Relaxed structures from a DFT study of an N vacancy near the interface of Si2N2O on Si(001)

They can include metastable forms and reference structures, such as a clean host or a free molecule. Learned potentials proposed many of the starting structures, and made any amorphous part.

A periodic cell (H16N99O50Si322, net moment 1 μB), relaxed in HSE06:
487
Lattice="11.5491 11.5491 0 -11.5491 11.5491 0 -0.0578 0.2343 28.0609" pbc="T T T"
O -4.192 7.432 0.07
O 7.38 7.495 0.109
N -0.239 11.789 0.166
N 11.33 11.759 0.185
N -8.027 14.896 0.446
N 3.504 14.876 0.367
Si -5.037 11.525 0.663
Si 6.539 11.498 0.683
Si -2.049 15.465 0.721
Si -2.072 3.892 0.815
Si -5.648 7.624 0.832
Si 5.918 7.652 0.87
Si -10.167 11.896 0.907
Si 1.363 11.898 0.898
Si 5.104 15.247 0.928
Si 1.37 19.317 0.898
Si -1.047 7.812 1.028
Si 1.401 7.835 0.985
Si 9.7 11.646 0.993
Si -1.868 11.66 0.975
Si -6.426 15.257 0.987
Si -1.068 19.36 1.011
Si 2.081 15.575 1.138
Si 2.118 4.01 1.287
Si -9.645 9.811 2.036
Si -1.917 5.881 2.12
Si -5.587 9.65 2.067
Si 5.967 9.66 2.113
Si 1.889 9.858 2.107
Si 5.815 13.363 2.122
Si -1.917 17.42 2.092
Si 5.603 5.737 2.209
Si -5.729 13.36 2.153
Si 5.591 17.267 2.183
Si -1.795 9.69 2.255
Si -2.027 13.617 2.253
Si 9.512 13.586 2.305
Si -1.789 21.228 2.267
Si 1.948 6.017 2.42
Si 1.668 13.647 2.415
Si 1.927 17.536 2.362
Si 1.685 2.056 2.478
Si -7.642 9.755 3.37
Si 3.908 9.777 3.405
Si -3.907 5.824 3.461
Si -7.728 13.451 3.526
Si 3.804 13.469 3.487
Si -3.892 17.373 3.463
Si -0.064 5.79 3.627
Si -3.772 9.627 3.559
Si 7.789 9.625 3.584
Si 0.073 9.772 3.647
Si -3.913 13.543 3.614
Si 7.609 13.529 3.626
Si -0.065 17.329 3.601
Si 0.101 21.301 3.619
Si 3.853 5.952 3.727
Si -0.193 13.6 3.745
Si 3.832 17.483 3.687
Si -0.194 2.036 3.78
Si -3.878 3.944 4.907
Si -3.873 7.717 4.915
Si -0.018 7.781 4.935
Si -7.681 7.9 4.913
Si 3.877 7.918 4.943
Si -7.708 11.576 4.904
Si -3.847 11.58 4.918
Si 3.835 11.61 4.904
Si 7.693 11.577 4.937
Si -7.707 15.436 4.882
Si 3.835 15.434 4.865
Si -3.872 15.495 4.91
Si -3.861 19.261 4.927
Si -0.011 19.319 4.918
Si -0.033 0.067 5.033
Si -0.044 11.645 5.033
Si -0.066 3.953 5.066
Si -0.069 15.502 5.052
Si -2.005 3.942 6.344
Si 1.936 3.897 6.281
Si -5.783 7.808 6.303
Si -1.952 7.759 6.303
Si 1.925 7.795 6.283
Si 5.779 7.813 6.319
Si -9.617 11.614 6.306
Si -5.783 11.606 6.268
Si -1.975 11.603 6.348
Si 1.926 11.629 6.304
Si 5.756 11.614 6.278
Si 9.58 11.594 6.348
Si 1.933 15.446 6.27
Si -5.8 15.49 6.26
Si -2.001 15.492 6.343
Si 5.742 15.49 6.253
Si -1.938 19.305 6.302
Si 1.927 19.336 6.271
Si 1.94 5.832 7.617
Si 5.737 5.846 7.645
Si -5.785 13.56 7.614
Si 5.763 13.566 7.618
Si 1.941 17.377 7.61
Si 5.734 17.394 7.638
Si -1.965 5.846 7.692
Si -9.648 9.695 7.662
Si -5.784 9.723 7.672
Si -1.973 9.681 7.692
Si 1.899 9.707 7.664
Si 5.764 9.73 7.683
Si 9.579 9.677 7.694
Si -9.621 13.545 7.656
Si 9.585 13.548 7.67
Si -1.969 13.552 7.673
Si 1.925 13.552 7.656
Si -1.96 17.396 7.693
Si -0.015 2.001 8.996
Si -3.9 5.834 9.026
Si 0.009 5.803 8.981
Si 3.823 5.821 9.017
Si -7.718 9.715 9.023
Si -0.02 9.694 9.024
Si 3.828 9.719 9.027
Si -7.699 13.573 8.996
Si -3.892 13.56 9.018
Si -0.018 13.553 8.997
Si 3.848 13.577 8.997
Si 7.661 13.559 9.016
Si 0.013 17.349 8.981
Si -3.897 17.386 9.03
Si 3.823 17.368 9.013
Si -0.017 21.238 9.024
Si -3.89 9.722 9.058
Si 7.662 9.725 9.063
Si 0.005 7.723 10.32
Si 3.824 7.758 10.332
Si 0.006 19.268 10.32
Si 3.827 19.303 10.331
Si -0.016 0.093 10.362
Si -0.005 3.9 10.396
Si -3.903 7.763 10.354
Si 7.646 7.766 10.359
Si -0.018 11.646 10.364
Si -7.71 11.675 10.366
Si -3.888 11.67 10.406
Si 3.837 11.68 10.369
Si 7.663 11.672 10.41
Si -0.006 15.449 10.398
Si -7.732 15.455 10.416
Si -3.887 15.455 10.414
Si 3.816 15.457 10.418
Si 7.662 15.453 10.413
Si -1.936 7.73 11.629
Si -1.934 19.272 11.631
Si -5.824 7.721 11.7
Si 5.721 7.73 11.701
Si 1.916 7.76 11.69
Si -9.636 11.711 11.718
Si -1.936 11.658 11.724
Si 1.912 11.715 11.721
Si 9.616 11.653 11.725
Si 1.917 19.304 11.688
Si -1.937 3.892 11.759
Si 1.894 3.899 11.811
Si -5.819 11.676 11.768
Si 5.729 11.681 11.77
Si -5.815 15.432 11.789
Si -1.938 15.442 11.762
Si 1.893 15.447 11.814
Si 5.734 15.431 11.789
Si -9.643 9.737 12.944
Si -1.924 9.657 12.939
Si 1.904 9.743 12.948
Si -1.925 21.198 12.938
Si -1.978 5.862 13.047
Si -5.843 9.67 12.973
Si 5.696 9.679 12.98
Si 1.92 5.873 13.107
Si -5.801 17.371 13.103
Si -1.974 17.407 13.057
Si 1.919 17.419 13.111
Si 5.747 17.365 13.109
Si -1.893 1.978 13.173
Si -1.895 13.531 13.176
Si -5.826 13.558 13.248
Si -9.66 13.542 13.254
Si 1.885 13.544 13.26
Si 5.719 13.56 13.252
Si -3.877 9.542 14.199
Si 7.667 9.536 14.194
Si -7.766 9.679 14.312
Si 3.773 9.7 14.329
Si -0.004 9.834 14.269
Si -0.002 21.364 14.266
Si -0.062 6.001 14.371
Si -0.057 17.538 14.387
Si -3.873 5.776 14.46
Si 3.856 5.808 14.492
Si -3.818 13.487 14.524
Si 7.732 13.485 14.519
Si -3.876 17.326 14.459
Si 3.85 17.346 14.498
Si -0.032 2.034 14.681
Si -7.757 13.527 14.693
Si 3.786 13.53 14.701
Si -0.036 13.59 14.688
Si -3.887 11.363 15.591
Si 7.655 11.359 15.579
Si -3.948 7.749 15.723
Si 3.779 7.809 15.709
Si -0.031 8.007 15.651
Si -3.952 19.296 15.724
Si 3.775 19.346 15.709
Si -0.024 19.542 15.664
Si -0.007 4.196 15.819
Si -0.002 15.738 15.849
Si -3.736 3.888 15.892
Si -7.738 11.416 15.873
Si 3.791 11.436 15.903
Si -0.116 11.496 15.937
Si -3.736 15.442 15.894
Si -0.109 23.026 15.926
Si 3.824 4.004 16.055
Si 3.799 15.549 16.072
Si -1.998 8.228 16.906
Si -5.7 10.678 16.889
Si 5.839 10.676 16.879
Si -2 19.768 16.904
Si -5.897 8.168 17.047
Si 1.848 7.881 17.054
Si 5.651 8.163 17.057
Si 9.362 11.107 17.148
Si 1.853 19.396 17.077
Si -9.699 11.048 17.203
Si -2.185 11.117 17.169
Si -5.649 15.21 17.228
Si 5.884 15.211 17.21
Si -1.817 4.424 17.299
Si 1.811 4.652 17.259
Si 1.82 11.11 17.255
Si -1.824 15.976 17.309
Si 1.797 16.187 17.326
N 1.692 6.309 17.975
N 1.886 9.451 17.974
N 9.092 9.586 18.04
O -2.265 12.542 18.019
O 9.271 12.542 17.981
N 1.687 17.845 18.029
N 1.914 20.968 17.973
N -2.448 9.59 18.052
N 6.059 13.733 18.241
H -1.486 3.353 18.261
N -5.447 13.728 18.251
H -1.511 14.903 18.273
O 1.523 3.47 18.378
O 5.328 7.243 18.421
O -6.226 7.252 18.41
Si -1.779 6.585 18.451
N -9.561 12.158 18.523
O 1.492 15.05 18.488
Si -1.783 18.135 18.46
N 1.925 12.211 18.604
N -5.248 16.224 18.633
N 6.292 16.227 18.608
Si -5.385 12.031 18.724
Si 6.13 12.035 18.704
N -3.284 7.158 19.084
N -3.29 18.706 19.093
Si 1.75 2.154 19.279
Si 5.504 5.967 19.433
Si 1.719 13.757 19.426
Si 5.494 17.516 19.407
Si -3.237 8.848 19.485
Si 8.292 8.853 19.469
Si -2.704 12.991 19.501
Si 8.819 12.981 19.46
Si -4.907 14.79 19.505
Si 6.623 14.795 19.484
Si 1.13 6.555 19.624
N -0.517 7.037 19.621
N -6.681 11.192 19.598
N 4.839 11.2 19.582
N -0.528 18.596 19.636
Si 1.649 9.452 19.68
Si -8.22 11.875 19.676
Si 3.304 11.889 19.704
Si 1.118 18.109 19.683
Si 1.661 21.003 19.68
H -3.644 6.672 19.898
O 6.805 9.383 19.926
N -4.058 12.016 19.889
N 7.463 12.016 19.854
N -8.17 13.591 19.882
N 8.228 14.545 19.926
H -3.639 18.23 19.918
N 4.117 5.125 20.018
O -4.715 9.391 19.961
N 3.359 13.595 19.974
N -3.31 14.55 19.976
N 4.102 16.679 19.993
O 0.084 21.2 20.023
O 0.082 9.636 20.065
N 2.103 7.9 20.312
N 2.112 19.462 20.342
O 10.061 12.657 20.44
O -1.43 12.709 20.459
N -9.036 10.646 20.602
N 2.517 10.625 20.604
Si -7.439 14.942 20.619
N 0.776 2.382 20.73
N 1.366 5.275 20.676
Si -0.691 8.364 20.734
Si 5.496 10.008 20.736
Si 4.109 14.962 20.658
Si -0.707 19.952 20.711
O -5.287 6.471 20.807
O 6.258 6.473 20.846
Si -6.03 10.015 20.763
O -5.854 14.633 20.83
O 5.7 14.661 20.828
N 1.343 16.874 20.793
N -2.307 8.768 20.948
N 0.794 14.048 20.937
N -2.324 20.352 20.932
Si 3.003 17.03 21.245
Si 2.981 5.438 21.253
N -6.814 8.593 21.442
N 4.709 8.587 21.427
Si -0.704 2.036 21.515
Si -3.111 3.249 21.634
Si 1.309 3.793 21.571
Si -4.069 11.869 21.608
Si 7.464 11.886 21.571
Si -0.712 13.614 21.6
O -1.496 3.465 21.704
Si -3.13 14.79 21.692
N 3.021 3.821 21.832
Si 3.054 8.118 21.782
O -1.523 15.032 21.8
Si 1.338 15.456 21.789
Si 3.082 19.693 21.809
N 3.055 15.433 21.876
N 5.997 11.139 21.973
N -5.56 11.162 22.006
H -3.829 4.437 22.073
Si -5.638 7.435 22.095
Si 5.883 7.457 22.115
H -3.881 15.956 22.137
O -0.04 8.116 22.205
O -0.04 19.731 22.177
Si -9.154 10.813 22.278
Si 2.405 10.769 22.279
N 8.67 10.977 22.337
N -2.854 10.949 22.354
N 3.01 6.572 22.51
Si -2.855 9.261 22.489
Si 8.669 9.295 22.472
N -3.52 13.296 22.497
N 8.009 13.323 22.46
N 3.094 18.141 22.516
N -4.373 8.444 22.745
N 7.153 8.475 22.742
O -7.994 11.796 22.746
O 1.067 11.432 22.838
O 3.597 11.691 22.771
O -10.484 11.478 22.857
N 2.546 9.236 22.96
N -8.974 9.287 22.973
N -0.842 1.436 23.168
Si -6.463 11.939 23.218
Si 5.124 11.867 23.227
N -0.807 12.96 23.217
Si -2.418 12.247 23.411
Si 9.102 12.275 23.384
N 5.147 13.579 23.377
N -6.487 13.653 23.384
H 6.022 14.083 23.378
H -5.632 14.188 23.433
N 0.796 15.816 23.435
N -6.123 6.344 23.451
N 5.325 6.434 23.504
H -4.748 8.758 23.639
H 6.773 8.828 23.62
Si -0.466 19.615 23.736
O -3.5 5.99 23.843
Si -0.415 8.023 23.782
Si 0.722 1.135 23.885
N 1.99 2.311 23.943
N -1.81 9.065 23.925
Si 0.805 12.634 23.892
O -3.643 17.592 23.875
N -1.044 18.045 23.939
N -1.821 20.683 23.899
Si 3.702 6.036 24.026
N -0.841 6.398 24.04
N 2.183 13.685 23.96
Si 3.808 17.514 23.99
Si 3.858 14.149 24.302
Si -7.818 14.237 24.266
N 3.357 4.386 24.408
N 3.494 15.862 24.44
Si -0.248 16.652 24.421
Si -4.941 5.952 24.579
Si 2.219 9.362 24.629
Si -5.061 17.552 24.635
Si 2.169 20.91 24.632
Si 1.883 15.243 24.674
Si 1.753 3.8 24.794
Si -0.054 5.117 24.838
Si -2.249 5.872 24.826
N -6.183 11.428 24.814
N 5.436 11.366 24.822
Si -2.367 17.487 24.82
N 0.875 19.744 24.824
N 0.889 8.257 24.899
H -9.839 10.682 24.944
H 1.843 10.716 24.931
N -3.031 11.551 24.909
N 8.535 11.586 24.903
N -1.689 15.906 25.02
H 5.205 10.432 25.133
H -6.342 10.478 25.116
N -1.563 4.319 25.154
Si -2.331 10.018 25.281
Si 9.214 10.049 25.267
O 6.623 16.028 25.254
O -5.062 16.066 25.276
N 3.221 18.341 25.394
N 3.143 6.802 25.489
O -11.004 12.293 25.451
O 0.556 12.26 25.452
O -5.057 7.125 25.707
O -8.118 9.308 25.723
O 3.539 9.302 25.655
O 6.435 7.16 25.781
N -7.508 13.69 25.937
N 0.685 17.067 25.856
Si 1.522 18.523 25.856
N 4.12 13.619 25.968
Si 1.474 7.109 26.058
O -3.438 9.18 26.132
O 8.098 9.207 26.108
Si 5.426 12.536 26.073
Si -6.186 12.605 26.053
N -4.705 13.536 26.122
O -2.605 6.662 26.21
N 6.873 13.511 26.158
O -2.645 18.24 26.233
O -1.132 10.492 26.278
N -1.777 13.289 26.316
N 1.637 14.789 26.339
O -1.124 22.035 26.27
N 0.496 5.797 26.367
Si -3.319 12.536 26.357
Si 8.258 12.525 26.382
N 9.793 13.268 26.369
Si -1.797 14.984 26.447
N 1.634 3.383 26.47
Si -0.588 12.031 26.539
Si -1.751 3.398 26.57
Si -3.811 7.681 26.581
Si 10.977 12.015 26.56
Si -4.682 15.192 26.615
Si 6.906 15.174 26.627
Si -3.839 19.278 26.608
Si 3.547 19.504 26.632
Si 3.586 8.016 26.661
Si 2.939 13.98 27.15
Si -8.621 14.057 27.198
Si 0.797 15.965 27.253
N -3.167 3.864 27.438
N -3.18 15.442 27.369
N 1.989 19.216 27.378
Si 0.776 4.482 27.49
N 2.056 7.892 27.469
O 5.449 11.677 27.468
O -6.148 11.763 27.462
O -5.758 15.756 27.636
O 5.787 15.771 27.586
O -6.823 8.023 27.698
O 4.769 8.066 27.721
H -1.504 8.16 27.674
N -0.763 15.531 27.691
H -1.536 19.728 27.662
O -9.165 12.622 27.805
O 2.394 12.567 27.799
N -0.75 3.88 27.861
N 8.137 11.833 28.018
N -3.436 11.861 27.998

A periodic cell (H16N99O50Si322, charge -1), relaxed in HSE06:
487
Lattice="11.5491 11.5491 0 -11.5491 11.5491 0 -0.0578 0.2343 28.0609" pbc="T T T"
O -4.175 7.406 0.064
O 7.376 7.497 0.106
N 11.328 11.743 0.187
N -0.204 11.772 0.172
N 3.513 14.884 0.366
Si -4.966 11.453 0.638
N -8.023 14.948 0.604
Si 6.538 11.492 0.684
Si -2.055 15.462 0.713
Si -2.057 3.882 0.812
Si -5.63 7.615 0.821
Si 5.916 7.643 0.873
Si 1.39 11.896 0.906
Si 5.113 15.246 0.928
Si 1.373 19.32 0.898
Si -1.04 7.812 1.036
Si 1.403 7.83 0.986
Si 9.7 11.64 0.988
Si -1.82 11.654 0.991
Si -10.19 11.893 0.959
Si -6.399 15.279 1.038
Si -1.065 19.356 1.015
Si 2.086 15.577 1.137
Si 2.096 4.044 1.359
Si -1.907 5.876 2.122
Si -5.56 9.627 2.08
Si 5.968 9.653 2.113
Si -9.652 9.805 2.062
Si 1.902 9.851 2.111
Si -5.717 13.323 2.113
Si 5.816 13.359 2.123
Si -1.916 17.415 2.094
Si 5.619 5.748 2.246
Si 5.598 17.265 2.18
Si -1.774 9.686 2.275
Si -2.01 13.617 2.256
Si 9.511 13.58 2.307
Si -1.786 21.225 2.271
Si 1.677 13.65 2.419
Si 1.93 17.538 2.361
Si 1.66 2.065 2.518
Si 1.936 6.047 2.464
Si -7.631 9.751 3.372
Si 3.915 9.771 3.412
Si -3.9 5.821 3.46
Si -7.721 13.439 3.506
Si 3.809 13.47 3.491
Si -3.88 17.378 3.481
Si -3.755 9.614 3.575
Si 7.791 9.62 3.586
Si -3.913 13.521 3.596
Si 7.609 13.525 3.628
Si -0.063 17.328 3.602
Si 0.097 21.291 3.636
Si -0.074 5.802 3.653
Si 3.856 5.96 3.747
Si 0.09 9.766 3.661
Si 3.837 17.483 3.683
Si -0.215 2.033 3.809
Si -0.184 13.602 3.751
Si -3.876 3.941 4.908
Si -3.864 7.707 4.926
Si -7.675 7.898 4.914
Si -7.703 11.578 4.901
Si -3.841 11.575 4.921
Si 3.837 11.608 4.906
Si 7.693 11.573 4.939
Si -7.705 15.426 4.872
Si 3.839 15.436 4.866
Si -3.873 15.477 4.899
Si -3.854 19.263 4.939
Si -0.013 19.311 4.929
Si -0.02 7.785 4.96
Si 3.881 7.921 4.962
Si -0.037 11.646 5.037
Si 11.51 11.609 5.046
Si -0.074 3.956 5.082
Si -0.064 15.504 5.056
Si 1.939 3.893 6.277
Si -5.779 7.805 6.306
Si -1.952 7.76 6.322
Si 1.928 7.795 6.297
Si 5.784 7.815 6.329
Si -9.613 11.612 6.305
Si -5.781 11.604 6.267
Si 1.93 11.629 6.308
Si 5.757 11.613 6.28
Si 1.937 15.448 6.272
Si -5.799 15.486 6.253
Si -2.004 15.487 6.338
Si 5.744 15.492 6.253
Si -1.936 19.304 6.315
Si 1.931 19.335 6.273
Si -2.011 3.945 6.356
Si -1.97 11.601 6.351
Si 9.576 11.59 6.357
Si 1.942 5.825 7.619
Si 5.738 5.841 7.643
Si -5.785 13.559 7.611
Si 5.764 13.567 7.618
Si 1.943 17.378 7.613
Si 5.734 17.394 7.641
Si -1.968 5.847 7.705
Si -9.647 9.694 7.662
Si -5.784 9.723 7.672
Si -1.975 9.685 7.701
Si 1.899 9.709 7.67
Si 5.766 9.732 7.688
Si 9.578 9.676 7.704
Si -9.621 13.543 7.654
Si 9.582 13.548 7.674
Si -1.968 13.552 7.673
Si 1.927 13.554 7.657
Si -1.963 17.389 7.694
Si -0.015 2.001 8.996
Si -3.904 5.837 9.034
Si 0.01 5.8 8.985
Si 3.824 5.818 9.017
Si -7.718 9.715 9.023
Si -0.021 9.696 9.028
Si 3.828 9.722 9.03
Si -7.699 13.572 8.995
Si -3.893 13.561 9.015
Si -0.017 13.554 8.996
Si 3.849 13.579 8.998
Si 7.659 13.561 9.018
Si 0.012 17.348 8.979
Si -3.9 17.383 9.03
Si 3.823 17.37 9.016
Si -0.015 21.241 9.025
Si -3.894 9.726 9.062
Si 7.661 9.726 9.069
Si 0.003 7.723 10.32
Si 3.821 7.757 10.329
Si 0.005 19.269 10.317
Si 3.826 19.305 10.333
Si -0.016 0.095 10.363
Si -0.007 3.899 10.398
Si -3.909 7.769 10.358
Si 7.643 7.765 10.358
Si -0.02 11.648 10.363
Si -7.712 11.675 10.366
Si -3.893 11.675 10.407
Si 3.836 11.683 10.369
Si 7.662 11.675 10.411
Si -0.007 15.45 10.397
Si -7.733 15.453 10.416
Si -3.89 15.454 10.414
Si 3.815 15.458 10.419
Si 7.659 15.455 10.415
Si -1.941 7.734 11.627
Si -1.936 19.274 11.626
Si -5.828 7.727 11.706
Si 5.717 7.732 11.698
Si 1.914 7.761 11.688
Si -9.637 11.713 11.719
Si -1.94 11.662 11.719
Si 1.909 11.718 11.718
Si 9.614 11.656 11.724
Si 1.915 19.307 11.687
Si -1.94 3.894 11.759
Si 1.892 3.899 11.812
Si -5.822 11.678 11.77
Si 5.728 11.686 11.77
Si -5.818 15.431 11.788
Si -1.94 15.443 11.758
Si 1.89 15.449 11.813
Si 5.731 15.434 11.791
Si -9.646 9.74 12.945
Si -1.932 9.663 12.934
Si 1.899 9.745 12.944
Si -1.928 21.199 12.934
Si -1.986 5.866 13.043
Si -5.849 9.676 12.981
Si 5.693 9.683 12.974
Si -1.975 17.409 13.049
Si 1.915 5.875 13.105
Si -5.806 17.374 13.097
Si 1.915 17.423 13.108
Si 5.743 17.368 13.111
Si -1.897 1.981 13.171
Si -1.898 13.533 13.172
Si -5.831 13.558 13.249
Si -9.663 13.544 13.256
Si 1.881 13.546 13.257
Si 5.715 13.564 13.252
Si -3.88 9.547 14.204
Si 7.663 9.537 14.188
Si -7.773 9.688 14.319
Si 3.771 9.71 14.319
Si -0.012 9.845 14.26
Si -0.009 21.366 14.263
Si -0.071 6.01 14.364
Si -3.878 17.332 14.447
Si -0.061 17.541 14.382
Si -3.877 5.779 14.461
Si 3.853 5.812 14.486
Si -3.82 13.485 14.519
Si 7.728 13.488 14.518
Si 3.843 17.351 14.497
Si -0.04 2.039 14.678
Si -7.761 13.527 14.695
Si 3.781 13.535 14.697
Si -0.042 13.595 14.684
Si -0.044 8.019 15.64
Si -3.894 11.367 15.598
Si 7.646 11.359 15.573
Si -3.952 7.751 15.725
Si 3.777 7.819 15.693
Si -3.956 19.297 15.718
Si 3.769 19.35 15.71
Si -0.03 19.543 15.659
Si -0.018 4.204 15.809
Si -0.004 15.743 15.844
Si -3.742 3.889 15.892
Si -7.752 11.422 15.887
Si 3.783 11.443 15.898
Si -0.125 11.503 15.932
Si -3.732 15.447 15.874
Si -0.124 23.03 15.919
Si 3.82 4.008 16.048
Si 3.787 15.553 16.066
Si -2.004 8.228 16.911
Si -5.708 10.68 16.896
Si 5.83 10.675 16.871
Si -2.005 19.769 16.901
Si 1.843 7.902 17.027
Si -5.903 8.172 17.046
Si 5.646 8.163 17.046
Si 9.349 11.108 17.143
Si 1.844 19.399 17.074
Si 1.802 4.663 17.241
Si -9.726 11.062 17.212
Si -2.188 11.115 17.174
Si 1.811 11.124 17.249
Si -5.642 15.21 17.202
Si 5.868 15.21 17.198
Si -1.823 4.426 17.3
Si -1.829 15.979 17.297
Si 1.789 16.192 17.328
N 1.693 6.332 17.931
N 1.876 9.466 17.959
N 9.083 9.585 18.034
O -2.254 12.529 18.038
O 9.251 12.542 17.973
N 1.682 17.85 18.029
N 1.895 20.971 17.965
N -2.455 9.589 18.054
N -5.416 13.727 18.217
N 6.031 13.729 18.226
H -1.493 3.351 18.257
O 1.501 3.475 18.338
H -1.522 14.898 18.252
O 5.323 7.235 18.406
O -6.232 7.255 18.407
Si -1.778 6.584 18.454
N -9.618 12.17 18.53
O 1.481 15.056 18.491
Si -1.787 18.134 18.457
N 1.913 12.219 18.602
N -5.223 16.226 18.605
N 6.268 16.226 18.598
Si -5.386 12.034 18.73
Si 6.116 12.032 18.695
N -3.283 7.162 19.088
N -3.296 18.702 19.089
Si 1.696 2.19 19.297
Si 5.513 5.957 19.412
Si 1.705 13.762 19.431
Si 5.482 17.518 19.405
Si -3.241 8.852 19.497
Si 8.286 8.851 19.466
Si -2.695 12.972 19.522
Si 8.802 12.979 19.455
Si -4.858 14.789 19.463
Si 6.595 14.79 19.469
Si 1.154 6.564 19.586
N -0.506 7.023 19.616
N -6.697 11.211 19.597
N 4.825 11.199 19.572
Si -8.249 11.882 19.65
N -0.534 18.59 19.633
Si 1.641 9.462 19.668
Si 3.292 11.894 19.705
Si 1.116 18.113 19.687
Si 1.646 21.001 19.672
N 7.448 12.007 19.844
N -8.188 13.603 19.817
H -3.65 6.672 19.897
O 6.797 9.378 19.916
N -4.066 12.02 19.904
N 8.193 14.536 19.91
H -3.637 18.229 19.919
N 4.119 5.099 19.973
O -4.715 9.406 19.981
N 3.344 13.599 19.977
N -3.279 14.544 19.974
N 4.089 16.687 19.994
O 0.068 21.192 20.016
O 0.076 9.628 20.061
N 2.11 7.913 20.278
N 2.109 19.467 20.345
O 10.046 12.662 20.431
O -1.422 12.691 20.478
Si -7.4 14.934 20.49
N 1.435 5.252 20.569
N -9.055 10.646 20.577
N 2.506 10.631 20.602
N 0.742 2.466 20.729
Si -0.685 8.348 20.733
Si 5.485 10.003 20.727
Si 4.093 14.969 20.658
Si -0.716 19.945 20.71
O -5.293 6.472 20.799
O 6.239 6.458 20.836
Si -6.04 10.04 20.779
O -5.834 14.617 20.758
O 5.681 14.659 20.817
N 1.338 16.885 20.804
N 0.785 14.057 20.943
N -2.333 20.345 20.928
N -2.3 8.763 20.95
Si 2.987 5.401 21.224
Si 2.998 17.043 21.257
N -6.81 8.599 21.438
N 4.708 8.578 21.41
Si -0.724 2.059 21.503
Si -4.09 11.866 21.633
Si 7.446 11.872 21.562
Si -0.714 13.609 21.619
Si 8.377 14.783 21.625
O -1.569 3.462 21.686
Si 1.031 3.963 21.705
Si -3.135 14.78 21.702
N 3.105 3.759 21.809
Si 3.053 8.108 21.751
O -1.527 15.025 21.819
Si 1.331 15.463 21.796
Si 3.087 19.713 21.814
N 3.048 15.443 21.88
N 5.98 11.127 21.966
N -5.595 11.191 22.025
H -3.905 4.414 22.062
Si -5.636 7.436 22.092
Si 5.875 7.445 22.112
H -3.894 15.949 22.122
O -0.029 8.086 22.197
O -0.044 19.722 22.173
Si -9.168 10.843 22.251
Si 2.4 10.753 22.281
N 8.653 10.967 22.329
N -2.87 10.938 22.366
N 3.024 6.553 22.459
Si -2.845 9.249 22.497
Si 8.662 9.287 22.47
N -3.515 13.288 22.506
N 7.97 13.306 22.454
N 3.106 18.159 22.524
O -8.031 11.906 22.598
N -4.362 8.425 22.749
N 7.154 8.453 22.739
O 1.068 11.426 22.839
O -10.505 11.479 22.846
O 3.591 11.673 22.781
N 2.544 9.212 22.946
N -8.951 9.331 22.97
N -0.875 1.433 23.147
Si 5.118 11.858 23.228
Si -6.529 12.054 23.193
N -0.804 12.95 23.231
N -6.586 13.766 23.274
Si -8.088 14.554 23.33
Si -2.419 12.233 23.423
Si 9.083 12.27 23.373
N 5.141 13.571 23.369
H 6.02 14.067 23.372
N 0.796 15.823 23.441
N -6.101 6.337 23.45
N 5.316 6.434 23.504
H 6.796 8.76 23.642
H -4.709 8.689 23.669
H -5.823 14.279 23.693
Si -0.466 19.61 23.735
Si -0.399 7.973 23.779
Si 0.695 1.156 23.853
N 1.97 2.311 23.904
O -3.452 5.966 23.854
N -1.79 9.035 23.921
Si 0.814 12.629 23.898
O -3.66 17.563 23.886
N -1.054 18.044 23.947
N -1.821 20.68 23.891
Si 3.68 6.054 24.01
N -0.784 6.343 24.043
N 2.186 13.691 23.955
Si 3.827 17.52 23.997
N 3.319 4.407 24.324
Si 3.86 14.151 24.3
N 3.5 15.865 24.437
Si -0.249 16.655 24.432
Si -4.902 5.942 24.569
Si 2.219 9.334 24.622
Si 2.17 20.934 24.631
Si 1.887 15.248 24.674
Si -5.08 17.536 24.651
Si 0.023 5.002 24.792
Si -2.188 5.832 24.833
N 5.436 11.364 24.823
N -6.235 11.554 24.77
Si -2.379 17.472 24.825
N 0.889 19.742 24.805
N 0.898 8.23 24.899
H 1.844 10.69 24.909
N -3.009 11.528 24.924
N 8.532 11.58 24.899
Si 1.86 3.693 24.955
H -6.067 10.585 24.984
H -9.865 10.696 24.951
N -1.683 15.9 25.026
N -1.533 4.272 25.144
H 5.21 10.429 25.136
Si -2.293 9.999 25.284
Si 9.225 10.049 25.261
O 6.63 16.02 25.251
O -5.088 16.065 25.313
O -11.01 12.342 25.431
N 3.237 18.343 25.401
N 3.145 6.788 25.488
O 0.594 12.254 25.461
O -5.015 7.118 25.694
O -8.126 9.317 25.721
O 3.536 9.285 25.654
O 6.433 7.178 25.768
N 0.692 17.074 25.86
Si 1.535 18.529 25.853
N 4.126 13.621 25.966
Si 1.465 7.072 26.062
O -3.388 9.155 26.144
O 8.118 9.205 26.114
Si 5.43 12.535 26.074
Si -6.181 12.619 26.129
O -2.563 6.632 26.215
N -4.649 13.52 26.157
N 6.879 13.505 26.16
O -2.653 18.232 26.235
O -1.097 22.038 26.244
O -1.085 10.478 26.267
N -1.739 13.277 26.319
N -7.309 13.763 26.301
N 1.644 14.793 26.34
N 0.509 5.751 26.365
Si -3.283 12.523 26.375
Si 8.261 12.515 26.383
N 9.793 13.252 26.386
Si -0.556 12.02 26.543
Si -1.798 14.971 26.451
N 1.724 3.337 26.602
Si -1.732 3.384 26.571
Si -3.768 7.654 26.58
Si 10.995 12.02 26.555
Si 6.921 15.171 26.625
Si -3.841 19.277 26.605
Si 3.555 19.52 26.63
Si 3.581 8 26.662
Si -4.719 15.168 26.65
Si 2.949 13.986 27.149
Si -8.505 14.035 27.349
Si 0.797 15.966 27.254
N -3.152 3.86 27.435
O -5.955 11.536 27.377
N -3.177 15.431 27.372
N 1.995 19.226 27.377
Si 0.799 4.468 27.519
N 2.053 7.868 27.472
O 5.448 11.675 27.469
O 5.802 15.763 27.589
O -6.81 8.021 27.693
O 4.761 8.052 27.729
H -1.504 8.168 27.686
N -0.76 15.531 27.694
O -5.694 15.844 27.722
H -1.534 19.726 27.666
O 2.418 12.572 27.808
N -0.735 3.855 27.87
O -9.144 12.605 27.927
N -3.356 11.829 28.017
N 8.134 11.82 28.02
